Relaxed structures: Pm-3m LaCd(100) on I4/mcm Cr5B3(001)

2 cells of LaCd(100) on 1 of Cr5B3(001), with [01-1] along [100]; the film is strained by −2.1% and −2.1% in the plane and +3.8% along its normal. The learned potential PET-MAD placed the film on the substrate, for up to three pairs of terminations. DFT then relaxed up to 6 Å on each side of the interface, with the rest of the substrate held and the rest of the film rigid, and the same atoms of each slab alone.

The interface (18 B, 6 Cd, 30 Cr and 6 La atoms), relaxed in r2SCAN+rVV10:
60
Lattice="5.4044 0 0 0 5.4044 0 0 0 38.4" pbc="T T F"
Cr 3.63 0.932 6.609
Cr 0.933 1.769 6.608
Cr 4.473 3.633 6.608
Cr 1.768 4.48 6.607
Cr 0.002 0.001 7.883
Cr 2.704 2.705 7.882
B 2.075 0.63 7.965
B 4.777 2.074 7.961
B 0.629 3.33 7.961
B 3.332 4.778 7.961
Cr 3.632 0.93 9.428
Cr 0.93 1.774 9.427
Cr 4.476 3.632 9.427
Cr 1.774 4.475 9.427
B 0.002 0 10.441
B 2.703 2.703 10.442
Cr 1.776 0.926 11.452
Cr 4.478 1.776 11.452
Cr 0.926 3.629 11.452
Cr 3.629 4.478 11.452
Cr 0 0 12.891
B 3.34 0.638 12.891
B 0.638 2.064 12.891
Cr 2.702 2.702 12.891
B 4.766 3.34 12.891
B 2.064 4.766 12.891
Cr 1.776 0.926 14.33
Cr 4.478 1.776 14.33
Cr 0.926 3.629 14.33
Cr 3.629 4.478 14.33
B 0 0 15.357
B 2.702 2.702 15.356
Cr 3.621 0.919 16.37
Cr 0.919 1.783 16.369
Cr 4.485 3.621 16.37
Cr 1.783 4.485 16.369
Cr 0 0 17.792
B 2.082 0.62 17.845
B 4.784 2.082 17.845
Cr 2.702 2.702 17.791
B 0.62 3.322 17.845
B 3.322 4.784 17.845
Cr 3.7 0.998 19.218
Cr 0.997 1.704 19.218
Cr 4.406 3.7 19.218
Cr 1.704 4.406 19.218
B 0 0 20.147
B 2.702 2.702 20.146
La 2.703 0 21.718
La 5.403 2.701 21.718
Cd 2.695 2.707 23.934
Cd 0.005 5.401 23.934
La 2.703 0.002 25.859
La 5.4 2.702 25.859
Cd 5.403 0.002 27.843
Cd 2.701 2.704 27.843
La 5.399 2.692 29.866
La 2.697 5.394 29.866
Cd 2.699 2.693 31.772
Cd 5.401 5.395 31.772

The strained slab of Pm-3m LaCd(100) alone (6 Cd and 6 La atoms), relaxed in r2SCAN+rVV10:
12
Lattice="5.4044 0 0 0 5.4044 0 0 0 23.04" pbc="T T F"
La 2.698 0.008 6.637
La 5.396 2.708 6.638
Cd 5.401 0.006 8.466
Cd 2.693 2.711 8.466
La 2.696 0.008 10.52
La 5.396 2.709 10.52
Cd 5.398 0.009 12.519
Cd 2.695 2.711 12.519
La 5.394 2.699 14.541
La 2.692 5.401 14.541
Cd 2.694 2.7 16.448
Cd 5.396 5.402 16.448

The interface (18 B, 6 Cd, 30 Cr and 6 La atoms), relaxed in r2SCAN+rVV10:
60
Lattice="5.4044 0 0 0 5.4044 0 0 0 40.32" pbc="T T F"
B 2.702 2.704 7.218
Cr 1.785 0.976 7.93
Cr 4.425 1.786 7.931
Cr 0.975 3.618 7.931
Cr 3.619 4.428 7.93
Cr 0.001 0.001 9.246
B 3.332 0.624 9.299
B 0.626 2.072 9.297
B 4.779 3.333 9.296
B 2.072 4.778 9.298
Cr 2.702 2.703 9.379
Cr 1.77 0.922 10.768
Cr 4.483 1.77 10.767
Cr 0.921 3.636 10.768
Cr 3.636 4.483 10.768
B 0.001 0.001 11.794
B 2.703 2.702 11.779
Cr 3.629 0.926 12.798
Cr 0.926 1.776 12.798
Cr 4.478 3.629 12.798
Cr 1.776 4.478 12.798
Cr 0 0 14.237
B 2.064 0.638 14.237
B 4.766 2.064 14.237
Cr 2.702 2.702 14.237
B 0.638 3.34 14.237
B 3.34 4.766 14.237
Cr 3.629 0.926 15.677
Cr 0.926 1.776 15.677
Cr 4.478 3.629 15.677
Cr 1.776 4.478 15.677
B 0 0 16.704
B 2.702 2.702 16.705
Cr 1.782 0.921 17.713
Cr 4.483 1.783 17.713
Cr 0.921 3.622 17.713
Cr 3.622 4.483 17.713
Cr 0.001 0 19.116
B 3.33 0.621 19.192
B 0.621 2.075 19.192
Cr 2.702 2.702 19.229
B 4.783 3.33 19.192
B 2.076 4.783 19.192
Cr 1.738 0.986 20.556
Cr 4.417 1.738 20.556
Cr 0.985 3.669 20.557
Cr 3.669 4.418 20.557
B 2.698 2.702 21.536
La 5.398 2.675 23.027
La 2.695 5.39 23.027
Cd 2.692 2.692 25.183
Cd 5.399 5.378 25.187
La 5.396 2.682 27.122
La 2.696 5.39 27.121
Cd 2.695 2.686 29.108
Cd 5.397 5.388 29.108
La 5.393 2.674 31.131
La 2.691 5.376 31.131
Cd 2.693 2.675 33.037
Cd 5.395 5.378 33.037

The interface (18 B, 6 Cd, 30 Cr and 6 La atoms), relaxed in r2SCAN+rVV10:
60
Lattice="5.4044 0 0 0 5.4044 0 0 0 40.32" pbc="T T F"
B 0.003 0.001 7.386
B 2.703 2.704 7.385
Cr 1.73 0.974 7.987
Cr 4.429 1.729 7.987
Cr 0.973 3.678 7.989
Cr 3.675 4.433 7.987
B 3.327 0.625 9.401
B 0.624 2.077 9.399
B 4.779 3.327 9.4
B 2.077 4.78 9.401
Cr 0 0.001 9.544
Cr 2.701 2.703 9.544
Cr 1.777 0.927 10.896
Cr 4.479 1.778 10.895
Cr 0.924 3.628 10.895
Cr 3.628 4.48 10.895
B 0 0 11.916
B 2.702 2.702 11.916
Cr 3.629 0.926 12.936
Cr 0.926 1.776 12.936
Cr 4.478 3.629 12.936
Cr 1.776 4.478 12.936
Cr 0 0 14.375
B 2.064 0.638 14.375
B 4.766 2.064 14.375
Cr 2.702 2.702 14.375
B 0.638 3.34 14.375
B 3.34 4.766 14.375
Cr 3.629 0.926 15.814
Cr 0.926 1.776 15.814
Cr 4.478 3.629 15.814
Cr 1.776 4.478 15.814
B 2.701 2.703 16.843
B 5.404 5.403 16.843
Cr 1.771 0.929 17.848
Cr 4.474 1.773 17.848
Cr 0.927 3.63 17.848
Cr 3.629 4.475 17.848
B 3.343 0.641 19.305
B 0.641 2.06 19.306
B 4.763 3.343 19.302
B 2.059 4.763 19.301
Cr 0 0 19.383
Cr 2.703 2.702 19.384
Cr 1.797 0.897 20.676
Cr 4.499 1.804 20.675
Cr 0.899 3.608 20.673
Cr 3.598 4.497 20.672
La 2.665 2.71 22.906
La 5.379 5.403 22.906
Cd 5.352 2.699 25.085
Cd 2.66 5.4 25.082
La 2.649 2.695 27.058
La 5.355 5.398 27.059
Cd 5.354 2.697 29.03
Cd 2.652 5.399 29.03
La 2.648 2.684 31.052
La 5.35 5.387 31.052
Cd 5.352 2.686 32.959
Cd 2.65 5.388 32.959
